Relaxed structures: Mg3Au on amorphous ZrO2

The learned potential PET-MAD made the oxide and the electrode by melting and quenching. DFT then relaxed the atoms toward forces of 0.1 eV/Å.

A periodic stack of oxide and electrode (Au14Mg42O84Zr42), relaxed in r2SCAN:
182
Lattice="10.5 0 0 0 10.5 0 0 0 26.2385" pbc="T T T"
Zr 3.093 2.621 0.279
Zr 0.889 6.141 0.389
O 7.983 7.787 0.765
Zr 9.288 9.509 0.823
Zr 9.931 2.468 0.858
Zr 6.587 1.121 1.091
O 0.537 4.276 1.146
O 3.262 0.525 1.172
O 4.904 8.211 1.228
O 0.132 0.536 1.387
O 5.005 2.704 1.361
O 0.097 7.86 1.367
O 7.762 2.89 1.466
Zr 6.388 4.37 1.705
O 4.663 5.656 1.686
O 7.542 9.979 1.892
O 2.375 2.595 2.264
O 1.954 6.09 2.333
Zr 6.861 8.079 2.333
O 2.456 8.824 2.337
Zr 1.804 0.258 2.598
O 7.407 5.93 2.6
Zr 3.746 7.239 2.73
O 10.162 2.703 2.964
O 5.78 0.956 3.096
Zr 1.184 4.185 3.217
Zr 4.222 2.411 3.407
Zr 0.753 7.68 3.364
O 5.753 3.822 3.697
O 10.355 5.803 3.74
O 0.363 9.707 3.695
O 5.402 7.672 3.828
O 8.457 8.093 3.804
O 8.456 0.657 4.179
O 2.88 0.897 4.24
O 3.008 4.034 4.261
Zr 8.409 6.045 4.312
O 2.534 7.427 4.498
Zr 9.411 2.418 4.856
O 8.303 4.111 4.869
Zr 6.549 0.603 4.991
O 0.674 3.46 5.2
Zr 9.419 9.601 5.23
O 4.972 2.011 5.399
O 6.672 6.018 5.472
O 0.123 7.928 5.537
O 5.003 9.763 5.452
Zr 6.214 3.931 5.702
Zr 5.777 7.85 6.015
O 7.497 9.385 6.027
O 7.483 2.131 6.106
Zr 3.582 0.467 6.207
O 10.032 0.884 6.237
Zr 2.461 3.941 6.246
Zr 1.992 7.584 6.409
O 4.456 4.45 6.592
O 1.808 5.689 6.914
O 4.043 7.414 6.855
O 2.507 2.037 7.099
O 2.24 9.658 7.088
Mg 0.966 0.769 7.66
Mg 8.468 1.431 7.746
Mg 4.331 5.819 8.118
Mg 7.895 8.85 8.167
Au 6.932 6.44 8.446
Mg 5.65 0.482 8.944
Mg 3.319 2.442 9.107
Mg 2.872 9.223 9.23
Mg 6.555 3.904 9.259
Mg 0.121 2.87 9.773
Mg 9.943 10.191 9.912
Mg 9.046 5.978 10.035
Mg 1.898 5.449 10.19
Au 8.059 1.916 10.337
Au 1.771 0.749 10.63
Mg 6.007 7.456 10.746
Mg 5.478 2.082 11.359
Au 3.306 7.465 11.441
Mg 7.414 10.137 11.424
Mg 4.511 5.003 11.722
Mg 4.173 10.033 11.791
Au 10.44 4.528 11.888
Mg 7.752 3.954 12.171
Mg 10.024 1.514 12.288
Mg 1.279 9.154 12.334
Mg 2.384 2.771 12.364
Mg 1.763 5.959 13.287
Au 6.399 6.112 13.35
Mg 9.053 6.489 13.478
Au 9.284 9.617 13.51
Au 5.243 3.146 13.703
Mg 6.814 8.682 13.774
Mg 7.432 1.327 14.136
Mg 4.098 7.569 14.186
Mg 10.247 3.804 14.515
Mg 4.327 0.949 14.925
Mg 7.258 4.233 15.116
Mg 0.223 0.774 15.246
Mg 3.29 3.839 15.323
Mg 0.199 8.109 15.314
Au 2.353 6.303 15.947
Au 5.594 9.341 15.989
Au 9.606 5.645 16.441
Mg 7.25 7.042 16.377
Mg 8.324 9.988 16.389
Au 8.653 2.281 16.463
Au 2.294 1.545 16.742
Mg 2.926 9.079 16.733
Mg 1.188 4.019 17.384
Au 0.437 9.837 17.592
Mg 4.463 6.073 17.674
Mg 0.736 7.236 17.949
Mg 7.574 4.32 18.015
Mg 6.406 1.365 18.434
Mg 5.626 8.771 18.55
Mg 9.637 1.345 18.899
O 6.279 3.176 19.303
O 1.26 4.076 19.36
O 4.515 5.274 19.569
O 5.396 10.472 19.594
O 7.889 1.096 19.876
O 8.178 4.998 19.876
Zr 10.233 5.198 20.02
O 0.936 6.972 19.97
O 6.966 8.273 20.02
Zr 6.412 6.328 20.108
O 3.364 2.098 20.241
O 9.845 2.813 20.42
Zr 0.705 9.234 20.365
Zr 3.119 6.622 20.541
O 2.807 8.818 20.516
Zr 3.678 0.1 20.789
O 1.32 0.652 20.76
Zr 4.726 3.532 20.775
Zr 7.789 2.999 20.867
Zr 1.462 2.732 20.965
O 9.256 9.464 21.021
Zr 7.096 10.085 21.015
O 2.909 4.508 21.351
O 4.97 7.056 21.398
O 5.973 1.844 21.622
O 6.338 4.596 21.629
O 10.493 5.043 21.951
O 5.301 9.836 22.206
O 2.658 6.696 22.572
O 0.842 8.873 22.616
O 3.228 0.709 22.669
O 7.736 0.335 22.925
O 8.301 3.258 22.863
O 1.578 2.969 23.041
O 7.483 8.264 23.019
O 4.497 3.263 23.06
Zr 9.38 9.299 23.068
Zr 5.478 7.896 23.174
Zr 2.846 4.71 23.432
Zr 5.133 1.201 23.473
O 10.217 0.701 23.694
Zr 6.313 4.266 23.788
O 7.87 5.596 23.774
O 4.763 5.747 23.818
Zr 9.779 4.887 23.859
Zr 1.911 7.876 24.009
Zr 1.695 1.018 24.11
Zr 8.503 1.709 24.235
O 3.911 8.631 24.229
O 1.243 5.688 24.478
O 6.49 2.34 24.593
O 3.65 1.445 24.977
Zr 8.128 7.27 25.003
O 6.061 7.451 25.141
O 1.89 9.735 25.142
O 9.483 3.281 25.191
O 9.187 9.108 25.15
O 3.335 4.407 25.583
O 9.562 5.999 25.726
O 1.258 2.097 25.824
O 5.597 0.033 25.914
O 6.22 4.824 25.93
Zr 4.615 6.211 25.923
O 2.697 7.201 26.054
O 8.487 0.972 26.217
Zr 3.82 9.533 26.183

A periodic stack of oxide and electrode (Au14Mg42O84Zr42), relaxed in r2SCAN:
182
Lattice="10.5 0 0 0 10.5 0 0 0 26.2262" pbc="T T T"
Zr 7.024 0.872 0.058
Zr 6.918 5.668 0.223
Zr 1.883 3.248 0.361
Zr 9.198 3.355 0.787
O 2.533 1.35 0.986
O 0.389 4.717 1.06
Zr 9.117 8.873 1.11
O 5.269 1.312 1.177
O 3.065 6.832 1.212
O 0.233 2.268 1.464
O 0.167 7.286 1.484
Zr 2.072 8.658 1.65
O 8.182 0.185 1.8
O 8.461 5.162 1.777
O 3.272 3.713 1.917
O 0.375 9.812 1.936
O 7.695 2.704 1.998
O 5.808 5.178 2.005
O 8.092 7.986 2.545
O 3.359 10.078 2.544
Zr 3.898 1.754 2.61
Zr 3.853 5.559 2.605
Zr 10.273 5.83 2.896
Zr 0.483 1.018 3.022
Zr 7.357 1.069 3.406
O 5.628 2.659 3.388
Zr 7.14 4.299 3.363
O 6.057 9.894 3.54
O 1.594 5.316 3.654
O 4.799 7.105 3.709
O 2.312 8.081 3.652
O 9.396 1.815 3.867
O 2.053 1.989 3.863
Zr 4.197 9.09 4.163
O 9.183 4.564 4.317
Zr 7.276 8.371 4.33
O 3.969 4.503 4.514
O 10.158 7.224 4.461
O 8.376 10.078 4.631
O 4.224 1.002 4.747
O 7.249 6.221 4.702
O 0.672 0.076 5.074
O 7.266 2.506 5.141
Zr 5.222 2.957 5.41
Zr 2.121 4.453 5.467
Zr 1.537 7.55 5.472
Zr 5.259 6.102 5.623
Zr 2.432 1.032 5.735
O 5.593 8.366 5.723
Zr 9.257 2.668 5.754
O 3.062 9.454 5.882
Zr 8.999 6.066 5.952
O 3.085 6.374 5.962
O 0.74 2.992 6.16
Zr 9.633 9.761 6.214
O 0.578 5.692 6.288
O 8.371 8.095 6.296
O 3.296 2.856 6.439
O 5.484 4.417 6.899
O 9.117 1.042 7.032
O 8.817 4.221 7.025
O 0.589 8.509 7.013
Mg 4.607 9.284 7.256
Mg 0.346 4.307 7.854
Mg 7.289 7.845 8.073
Mg 3.919 3.745 8.194
Mg 7.117 4.658 8.175
Mg 8.157 0.809 8.788
Mg 1.177 7.994 8.892
Mg 4.359 7.335 9.513
Au 2.245 5.353 9.559
Au 5.947 9.858 9.607
Mg 3.277 0.225 10.024
Mg 5.876 2.224 10.07
Mg 10.083 5.703 10.273
Mg 1.616 3.152 11.127
Mg 4.658 4.9 11.166
Mg 8.65 2.735 11.379
Mg 7.968 9.217 11.491
Mg 7.531 5.771 11.674
Mg 1.926 6.121 12.164
Mg 1.437 9.362 12.233
Mg 5.397 0.316 12.301
Au 9.964 7.484 12.298
Mg 5.082 7.642 12.449
Au 2.76 1.088 12.692
Au 6.258 3.128 12.683
Au 10.091 4.565 12.755
Mg 3.709 3.47 13.526
Au 7.897 0.952 13.589
Mg 0.228 1.894 13.655
Mg 9.503 9.449 14.088
Mg 6.032 5.38 14.184
Au 3.536 6.209 14.27
Mg 8.823 6.576 14.586
Mg 6.652 9.111 14.619
Mg 3.759 9.441 14.583
Mg 8.428 3.466 14.781
Mg 1.244 7.567 14.851
Mg 1.227 4.527 15.009
Mg 5.655 1.583 15.112
Au 1.282 10.233 15.089
Mg 2.738 1.804 15.838
Mg 8.489 0.537 16.332
Au 0.085 2.26 16.386
Mg 4.364 4.391 16.433
Au 7.369 5.472 16.515
Mg 4.968 7.231 16.507
Au 10.193 8.741 16.973
Au 2.422 6.414 17.096
Au 5.402 9.802 17.136
Mg 10.16 6.089 17.383
Mg 7.65 8.117 17.423
Mg 2.56 9.256 17.437
Mg 8.845 3.504 18.034
Mg 1.629 3.892 18.031
Mg 5.33 1.712 18.238
Mg 0.167 0.605 18.499
O 10.432 4.646 18.778
O 2.009 10.489 18.892
O 7.806 8.556 19.376
O 2.811 4.331 19.554
O 5.394 2.836 19.839
Zr 9.797 8.403 19.768
O 8.409 3.369 19.961
Zr 2.604 6.44 20.008
Zr 5.965 8.935 20.089
O 9.804 10.382 20.342
O 1.401 8.202 20.447
O 4.299 7.421 20.525
O 9.267 6.518 20.587
Zr 9.986 4.612 20.748
Zr 2.389 10.049 20.752
O 6.776 0.119 21.031
Zr 3.759 3.391 21.014
O 2.402 1.685 21.187
Zr 6.872 3.244 21.242
O 1.205 5.668 21.279
O 4.334 9.938 21.25
O 6.665 7.48 21.473
O 5.53 4.638 21.97
Zr 8.608 0.126 22.065
O 5.196 2.222 22.345
O 8.427 4.613 22.321
O 0.331 3.515 22.403
Zr 4.962 6.654 22.399
O 9.328 8.636 22.408
Zr 8.352 6.72 22.47
O 7.844 2.074 22.598
O 1.412 10.102 22.575
Zr 5.335 0.288 22.853
O 2.946 3.483 22.971
Zr 1.587 1.694 23.095
O 10.037 1.145 23.213
Zr 1.952 5.302 23.166
O 2.372 7.402 23.408
O 7.063 9.856 23.41
Zr 0.647 8.438 23.488
O 10.293 6.443 23.594
Zr 9.28 3.074 23.757
O 4.834 8.241 23.82
O 3.366 0.695 23.878
O 6.959 6.627 23.877
O 4.09 5.56 24.05
Zr 4.878 3.446 24.149
O 5.69 1.509 24.735
O 0.795 2.808 24.874
Zr 6.708 8.431 24.943
O 6.299 4.197 25.337
O 9.078 4.648 25.329
O 1.815 5.68 25.305
Zr 3.572 7.198 25.3
O 0.241 8.369 25.409
O 8.485 2.125 25.538
O 3.565 2.894 25.503
O 8.152 9.735 25.746
Zr 3.93 0.591 25.84
Zr 10.383 6.247 25.769
O 5.589 9.823 25.905
O 5.494 7.047 26.122
O 8.31 7.221 26.09
O 2.956 9.119 26.07

A periodic stack of oxide and electrode (Au14Mg42O84Zr42), relaxed in r2SCAN:
182
Lattice="10.5 0 0 0 10.5 0 0 0 26.0248" pbc="T T T"
Zr 3.647 4.311 0.116
Zr 7.305 2.303 0.23
O 5.521 5.439 0.207
O 1.462 8.459 0.219
O 9.04 3.654 0.366
O 0.569 1.221 0.694
O 8.46 0.722 0.769
O 9.326 8.914 0.762
O 2.61 5.868 0.911
O 3.031 0.109 1.075
O 5.896 0.51 1.116
Zr 5.741 6.995 1.465
O 0.966 3.621 1.628
O 7.862 5.959 1.573
O 4.364 8.444 1.66
O 10.468 6.138 1.795
Zr 2.228 1.936 1.988
O 7.018 3.236 2.024
O 6.973 8.649 1.969
Zr 2.133 8.989 2.074
O 3.7 3.662 2.169
Zr 9.857 0.26 2.262
Zr 9.048 7.606 2.272
Zr 9.073 4.193 2.497
Zr 1.815 5.199 2.791
Zr 5.239 9.904 2.921
O 1.435 0.308 3.013
O 0.126 8.785 3.044
O 2.275 7.184 3.104
O 3.988 1.194 3.179
O 9.597 2.297 3.204
Zr 5.409 2.729 3.157
O 5.579 6.319 3.299
O 6.407 1.004 3.774
O 0.07 4.689 4.009
O 3.486 9.278 3.991
O 8.87 10.251 4.039
O 2.006 2.613 4.107
O 7.981 4.673 4.23
O 8.509 7.372 4.367
O 6.16 9.02 4.641
O 2.752 5.277 4.695
Zr 2.556 0.472 4.901
O 5.407 3.569 4.916
Zr 6.381 6.974 4.936
Zr 0.163 2.666 5.007
Zr 2.712 7.403 5.049
Zr 10.289 9.13 5.201
Zr 7.377 0.033 5.307
O 0.534 7.159 5.253
O 0.494 0.702 5.453
Zr 9.473 5.83 5.461
Zr 3.26 3.619 5.912
O 4.574 7.11 5.91
O 1.899 9.168 6.017
O 3.583 1.6 6.09
Zr 7.204 3.65 6.058
O 9.291 3.748 6.208
O 7.303 5.827 6.441
O 7.187 1.66 6.504
O 8.735 9.434 6.456
O 1.363 3.447 6.556
O 4.311 4.435 7.364
Mg 4.405 6.386 7.73
Mg 0.014 3.976 7.913
Mg 1.739 8.803 8.065
Mg 8.817 8.846 8.339
Au 10.4 6.661 8.405
Mg 6.992 1.189 8.485
Mg 7.669 5.898 8.487
Mg 5.228 3.801 8.979
Au 8.271 3.337 9.407
Mg 10.131 1.158 9.483
Mg 3.318 0.958 9.628
Mg 5.79 8.987 9.646
Mg 2.238 6.223 9.825
Au 5.082 6.358 10.301
Au 8.144 10.151 10.596
Mg 9.944 5.162 10.748
Mg 0.063 8.527 10.953
Mg 6.836 4.553 11.323
Mg 3.374 8.624 11.421
Mg 7.582 7.481 11.485
Mg 5.885 1.266 11.601
Mg 3.747 3.873 11.703
Mg 8.785 2.283 12.077
Mg 1.956 0.918 12.491
Au 5.747 9.228 12.662
Mg 1.502 6.446 13.019
Mg 5.115 6.449 13.097
Mg 8.504 9.852 13.258
Au 6.283 3.241 13.521
Mg 8.672 5.167 13.51
Au 0.741 8.97 13.665
Au 10.321 1.149 14.148
Mg 0.842 3.601 14.152
Mg 3.423 8.683 14.459
Mg 5.266 0.816 14.657
Mg 4.058 3.981 14.737
Mg 8.261 2.396 15.15
Mg 6.325 8.445 15.305
Mg 9.486 7.293 15.45
Mg 2.058 0.652 15.631
Mg 6.762 5.151 15.778
Au 4.411 6.494 15.788
Au 9.375 4.679 16.162
Mg 9.611 10.108 16.316
Au 2.265 3.266 16.466
Au 6.12 2.602 16.641
Au 4.164 9.786 16.812
Mg 1.227 5.571 17.077
Mg 0.083 2.392 17.427
Mg 4.432 4.519 17.605
Au 7.896 8.362 17.598
Mg 6.636 0.177 17.704
Mg 3.884 1.682 17.778
Mg 1.811 8.594 17.762
Mg 5.346 7.669 18.084
Mg 8.075 3.284 18.436
O 1.353 6.715 18.735
O 9.809 2.258 19.311
O 1.69 9.843 19.346
O 4.174 4.545 19.57
O 3.967 7.779 19.574
Zr 10.337 0.094 19.741
O 4.203 1.408 19.736
Zr 3.761 9.877 19.742
O 9.655 8.625 19.818
O 7.032 3.794 19.984
Zr 3.01 6.112 20.037
O 9.493 4.988 20.236
Zr 10.466 6.854 20.316
Zr 5.19 3.022 20.51
Zr 7.601 8.695 20.699
O 5.73 9.643 20.751
O 6.552 6.684 20.928
Zr 0.07 3.269 20.996
O 0.912 1.315 21.123
O 1.419 4.926 21.113
O 1.541 7.622 21.337
Zr 7.781 4.995 21.424
O 8.711 10.455 21.433
O 8.998 7.108 21.811
O 3.249 10.12 21.824
O 3.763 5.92 21.901
O 6.256 1.669 22.093
O 3.642 2.971 22.075
O 8.896 3.14 22.124
O 5.93 4.351 22.183
Zr 2.344 1.369 22.61
Zr 5.529 6.646 22.637
O 6.861 8.537 22.77
Zr 5.274 9.991 22.789
Zr 8.346 1.241 22.976
O 1.17 3.042 23.046
Zr 2.452 4.724 23.028
Zr 2.149 8.472 23.025
O 4.245 8.204 23.104
O 7.348 5.981 23.487
Zr 5.493 2.897 23.635
O 4.2 1.136 23.746
Zr 8.678 7.721 23.766
O 2.206 6.642 23.956
O 0.214 8.248 23.992
O 1.719 10.386 23.956
O 4.143 4.457 24.162
O 9.829 1.543 24.368
O 8.626 9.713 24.392
O 6.907 1.122 24.492
O 7.184 3.648 24.632
O 1.526 4.577 25.036
O 9.517 6.171 25.007
O 5.382 9.637 24.975
Zr 0.062 10.034 25.364
Zr 0.45 2.875 25.542
Zr 7.67 5.406 25.545
O 7.202 7.567 25.514
Zr 0.972 6.583 25.617
Zr 4.337 0.712 25.77
O 2.659 2.428 25.896
O 5.185 2.635 25.852
Zr 7.224 9.614 26.015

A periodic stack of oxide and electrode (Au14Mg42O84Zr42), relaxed in r2SCAN:
182
Lattice="10.5 0 0 0 10.5 0 0 0 26.2942" pbc="T T T"
O 5.86 3.903 0.028
O 8.363 2.97 0.135
Zr 7.452 5.398 0.133
O 7.838 0.175 0.165
Zr 7.068 8.812 0.158
Zr 6.404 1.858 0.271
Zr 3.893 5.84 0.43
O 1.891 6.114 0.585
O 3.704 7.898 1.128
O 10.137 1.181 1.245
O 0.271 3.732 1.17
O 8.125 7.337 1.201
O 10.259 9.062 1.417
O 2.417 10.422 1.551
O 3.19 4.194 1.671
O 4.939 1.535 1.784
O 5.972 9.16 1.911
O 7.829 4.608 2.049
O 10.466 6.532 2.005
O 5.292 6.062 2.065
O 7.35 1.782 2.243
Zr 9.097 2.815 2.186
Zr 1.27 5.005 2.304
Zr 0.712 0.148 2.579
Zr 3.671 2.574 2.905
Zr 4.661 7.843 2.93
Zr 9.268 7.876 3
Zr 6.314 0.286 3.213
Zr 6.535 5.183 3.467
O 8.079 9.586 3.534
O 1.936 1.664 3.577
O 9.842 1.474 3.718
O 10.134 4.062 3.653
O 2.816 7.125 3.797
O 4.977 3.86 3.919
O 7.833 6.702 4.108
O 0.142 9.319 4.141
O 2.229 4.225 4.21
O 5.147 9.314 4.28
O 4.726 1.353 4.406
O 10.383 6.814 4.634
O 5.306 6.546 4.705
Zr 0.588 2.663 4.916
O 7.449 4.048 4.943
O 7.226 1.088 5.019
Zr 8.932 0.026 5.235
Zr 3.63 5.345 5.229
Zr 1.569 7.899 5.163
Zr 9.184 5.281 5.308
Zr 5.886 2.677 5.635
O 2.483 9.56 5.763
Zr 4.321 10.254 5.924
Zr 6.793 7.607 6.067
O 10.153 1.324 6.233
O 10.257 3.959 6.337
O 4.685 4.165 6.447
O 2.36 6.436 6.399
O 8.196 9.145 6.531
O 8.269 6.274 6.753
O 5.298 8.797 6.842
O 5.079 1.328 6.974
Mg 9.591 2.574 7.721
Mg 5.568 4.966 8.037
Mg 2.335 6.069 8.396
Mg 8.57 5.801 8.641
Mg 5.133 7.878 8.608
Mg 8.196 9.13 8.644
Mg 5.605 1.447 8.859
Mg 2.255 2.74 9.168
Au 7.405 3.445 9.328
Mg 0.338 0.431 10.066
Mg 0.262 7.637 10.436
Au 6.019 9.6 10.397
Mg 3.341 10.203 10.398
Mg 9.933 3.365 10.566
Mg 4.664 4.059 10.722
Mg 7.94 1.072 10.798
Mg 7.405 7.208 11.05
Mg 1.871 5.059 11.264
Mg 4.277 7.422 11.742
Au 9.073 9.322 11.901
Mg 5.308 1.265 12.001
Mg 7.279 3.84 12.113
Mg 2.392 2.092 12.376
Mg 1.249 9.594 12.516
Mg 6.457 9.157 13.038
Mg 9.851 1.537 13.125
Au 1.938 6.96 13.052
Mg 9.591 7.041 13.339
Au 6.284 6.127 13.352
Au 3.717 10.177 13.559
Mg 3.832 4.811 13.674
Au 7.264 1.332 13.987
Mg 4.737 2.071 14.701
Mg 4.188 7.587 14.826
Mg 8.881 9.635 14.783
Mg 8.032 3.769 15.009
Mg 1.183 5.335 15.11
Mg 1.423 8.506 15.121
Mg 1.757 0.996 15.28
Mg 7.168 6.999 15.825
Mg 5.746 10.078 15.763
Au 9.582 1.447 15.884
Au 2.891 3.407 15.98
Au 9.786 7.411 16.117
Mg 5.25 4.574 16.537
Au 3.165 9.418 16.867
Mg 7.338 1.804 17.429
Au 7.836 9.361 17.421
Au 7.699 4.588 17.536
Au 10.44 5.19 17.542
Mg 0.126 9.842 17.531
Mg 0.671 2.752 17.599
Mg 1.987 7.022 17.64
Mg 3.521 1.336 17.824
Mg 5.328 8.544 18.241
Mg 8.564 6.867 18.782
O 6.983 1.846 19.593
O 0.592 2.546 19.641
O 4.988 7.118 19.602
O 2.253 7.184 19.576
O 0.346 9.66 19.558
O 3.065 1.268 19.845
Zr 6.795 3.838 20.021
O 5.783 9.602 20.004
Zr 7.684 10.43 19.953
O 10.046 6.588 20.114
O 4.646 4.15 20.253
Zr 10.443 4.457 20.271
Zr 3.649 6.095 20.623
Zr 0.709 0.85 20.699
O 7.331 5.808 20.739
Zr 0.76 8.017 20.701
Zr 4.032 10.187 20.92
O 1.998 4.602 20.995
Zr 3.287 2.891 21.105
O 8.717 3.643 21.055
Zr 6.418 7.634 21.064
O 8.149 8.78 21.137
O 9.269 0.885 21.226
O 2.145 9.676 21.543
O 4.415 1.272 22.122
O 1.623 1.914 22.217
O 4.991 6.338 22.169
O 2.328 7.063 22.154
O 6.61 3.519 22.346
O 6.998 0.211 22.426
O 10.275 5.298 22.396
O 4.859 8.992 22.445
Zr 8.143 5.15 22.635
O 0.008 8.699 22.636
Zr 8.109 1.922 22.717
O 3.473 3.708 22.985
O 7.479 7.177 22.965
Zr 1.603 5.357 23.184
Zr 8.485 9.131 23.166
Zr 1.953 8.66 23.575
Zr 5.321 0.195 23.825
O 9.02 3.414 23.755
O 9.095 0.444 23.986
Zr 5.393 7.207 23.99
Zr 2.358 2.07 24.137
Zr 5.31 3.742 24.128
O 2.999 10.499 24.243
O 6.899 5.149 24.334
O 6.572 1.869 24.396
O 1.094 6.856 24.434
O 6.58 9.033 24.4
O 1.434 3.952 24.616
O 3.668 8.064 24.741
O 4.193 5.462 24.757
O 4.17 2.235 25.005
O 0.641 1.605 25.18
O 9.071 8.556 25.266
Zr 10.117 3.475 25.465
O 1.188 9.167 25.532
O 9.404 5.547 25.727
O 5.161 10.414 25.929
Zr 9.895 10.496 25.853
O 6.037 6.944 25.983
Zr 0.073 7.272 26.28
Zr 3.293 9.579 26.28

A periodic stack of oxide and electrode (Au14Mg42O84Zr42), relaxed in r2SCAN:
182
Lattice="10.5 0 0 0 10.5 0 0 0 25.7678" pbc="T T T"
Zr 2.083 2.655 0.147
Zr 2.171 8.06 0.114
Zr 9.816 0.196 0.217
O 0.541 9.125 0.303
Zr 7.842 3.041 0.426
O 3.105 4.299 0.632
Zr 9.839 5.931 0.575
O 6.184 10.281 0.792
O 3.784 1.578 0.903
O 0.545 4.062 1.204
O 1.138 6.625 1.194
O 3.673 6.71 1.243
O 3.303 9.336 1.165
O 0.986 1.204 1.253
O 8.483 4.706 1.436
O 5.857 4.793 1.546
O 6.26 7.674 1.528
O 6.444 2.241 1.74
O 8.934 1.725 1.753
O 8.788 9.709 1.888
O 9.118 7.053 2.136
Zr 2.741 0.611 2.32
Zr 2.227 5.13 2.269
Zr 7.159 0.366 2.515
Zr 7.288 6.174 2.528
Zr 4.396 8.033 2.689
Zr 0.107 2.632 2.751
Zr 5.644 3.367 3.247
O 3.781 4.293 3.405
O 5.684 9.603 3.536
O 4.072 1.63 3.611
Zr 9.413 8.512 3.587
O 3.145 9.555 3.64
O 7.361 4.469 3.796
O 2.952 6.885 3.826
O 1.461 1.488 3.892
O 0.961 4.27 3.903
O 5.585 6.752 3.852
O 6.608 1.662 4.139
O 8.024 7.165 4.387
O 0.413 9.647 4.433
O 8.056 9.823 4.425
O 9.539 1.948 4.629
O 0.36 7.199 4.588
Zr 2.773 2.946 4.732
Zr 4.444 0.139 5.1
Zr 2.03 8.435 5.078
Zr 6.555 8.393 5.239
O 5.342 4.281 5.426
Zr 4.228 6.1 5.494
Zr 0.677 5.545 5.625
O 4.431 8.371 5.586
Zr 0.472 0.811 5.689
Zr 7.847 1.31 5.716
Zr 7.408 4.928 5.737
O 2.65 4.689 5.86
O 2.51 10.336 5.995
O 4.107 1.902 6.194
O 6.195 10.443 6.254
O 9.342 5.126 6.423
O 6.321 6.547 6.388
O 1.523 2.383 6.495
O 7.304 3.046 6.607
O 9.311 0.374 6.781
Mg 5.312 3.192 7.177
Mg 2.83 1.022 7.623
Mg 2.247 3.958 7.697
Mg 2.2 7.167 8.187
Mg 9.372 9.521 8.231
Mg 6.058 10.228 8.228
Mg 6.42 7.003 8.325
Mg 9.668 5.007 8.459
Au 4.337 5.127 9.003
Au 1.355 9.683 9.266
Mg 0.887 1.903 9.938
Mg 8.114 1.779 10.156
Mg 4.02 2.685 10.152
Mg 1.596 4.936 10.306
Mg 6.728 4.646 10.533
Mg 7.108 9.222 10.7
Mg 3.573 10.315 10.709
Mg 4.711 7.18 10.762
Au 9.59 4.021 10.955
Mg 1.746 7.961 11.402
Mg 10.116 10.167 11.428
Mg 8.637 6.62 11.509
Mg 3.827 4.794 12.142
Mg 5.792 1.136 12.646
Au 5.112 9.058 12.608
Au 8.535 1.505 12.809
Mg 0.668 2.643 12.909
Mg 0.633 5.659 12.947
Au 6.236 6.027 12.926
Au 3.44 2.304 12.98
Au 10.094 8.186 13.093
Mg 8.365 4.183 13.45
Mg 7.684 9.469 13.502
Mg 2.819 10.154 13.689
Mg 3.682 7.112 13.846
Mg 5.493 3.71 14.301
Mg 10.069 0.057 14.556
Mg 8.126 6.892 14.79
Mg 2.473 4.235 15.115
Mg 1.127 7.978 15.186
Au 1.621 1.574 15.262
Mg 7.391 1.463 15.426
Au 10.316 5.504 15.426
Mg 5.516 8.885 15.355
Au 5.25 6.042 15.718
Mg 4.216 1.448 15.853
Mg 10.003 2.979 15.979
Au 7.513 4.172 16.233
Au 8.102 9.269 16.322
Au 3.063 9.52 16.45
Mg 3.29 7.034 17.156
Mg 0.705 0.04 17.377
Mg 9.931 7.363 17.424
Mg 4.971 4.048 17.478
Mg 6.864 6.983 17.586
Mg 6.321 10.476 18.016
O 1.894 0.59 18.953
O 3.06 7.322 19.146
O 10.206 6.525 19.177
O 4.708 4.775 19.42
O 6.893 1.125 19.496
O 1.719 4.337 19.543
Zr 3.04 9.349 19.501
O 6.777 6.866 19.58
O 5.219 9.605 19.628
O 10.204 2.604 19.805
O 8.252 4.151 19.817
Zr 1.723 2.239 19.958
Zr 10.18 4.774 20.228
Zr 6.501 4.976 20.325
Zr 3.058 5.644 20.301
Zr 8.273 2.128 20.509
Zr 10.245 7.839 20.749
O 8.495 8.822 20.75
O 1.319 9.146 20.674
O 3.622 2.341 20.778
Zr 5.249 0.954 20.945
Zr 6.462 8.41 20.877
O 6.284 2.925 21.119
O 1.392 6.463 21.411
O 3.496 10.192 21.471
O 4.718 7.393 21.567
O 9.238 6.161 21.653
O 9.37 0.86 21.762
O 6.663 10.295 21.892
O 1.49 1.633 21.987
O 0.324 4.041 22.017
O 3.123 4.699 22.142
O 6.619 5.277 22.301
O 8.398 2.972 22.517
Zr 1.546 10.052 22.566
O 10.333 8.686 22.698
Zr 3.249 2.73 22.824
Zr 8.606 9.761 22.759
O 5.032 1.662 22.95
O 7.318 7.982 22.971
Zr 10.228 2.342 23.177
Zr 6.457 3.321 23.222
Zr 1.401 5.441 23.17
Zr 8.19 6.145 23.448
Zr 4.261 7.87 23.424
O 2.536 8.925 23.91
O 0.228 0.438 23.981
O 1.559 3.494 24.077
O 4.642 3.917 24.201
O 10.217 5.752 24.3
O 5.215 9.459 24.323
O 2.979 1.375 24.391
O 2.887 6.489 24.371
O 7.484 4.504 24.64
O 5.526 6.929 24.712
O 8.28 9.89 24.795
O 6.626 2.004 24.859
Zr 4.962 0.847 25.095
O 9.47 2.303 25.101
O 8.284 7.063 25.347
Zr 6.802 8.532 25.484
Zr 4.722 5.329 25.708
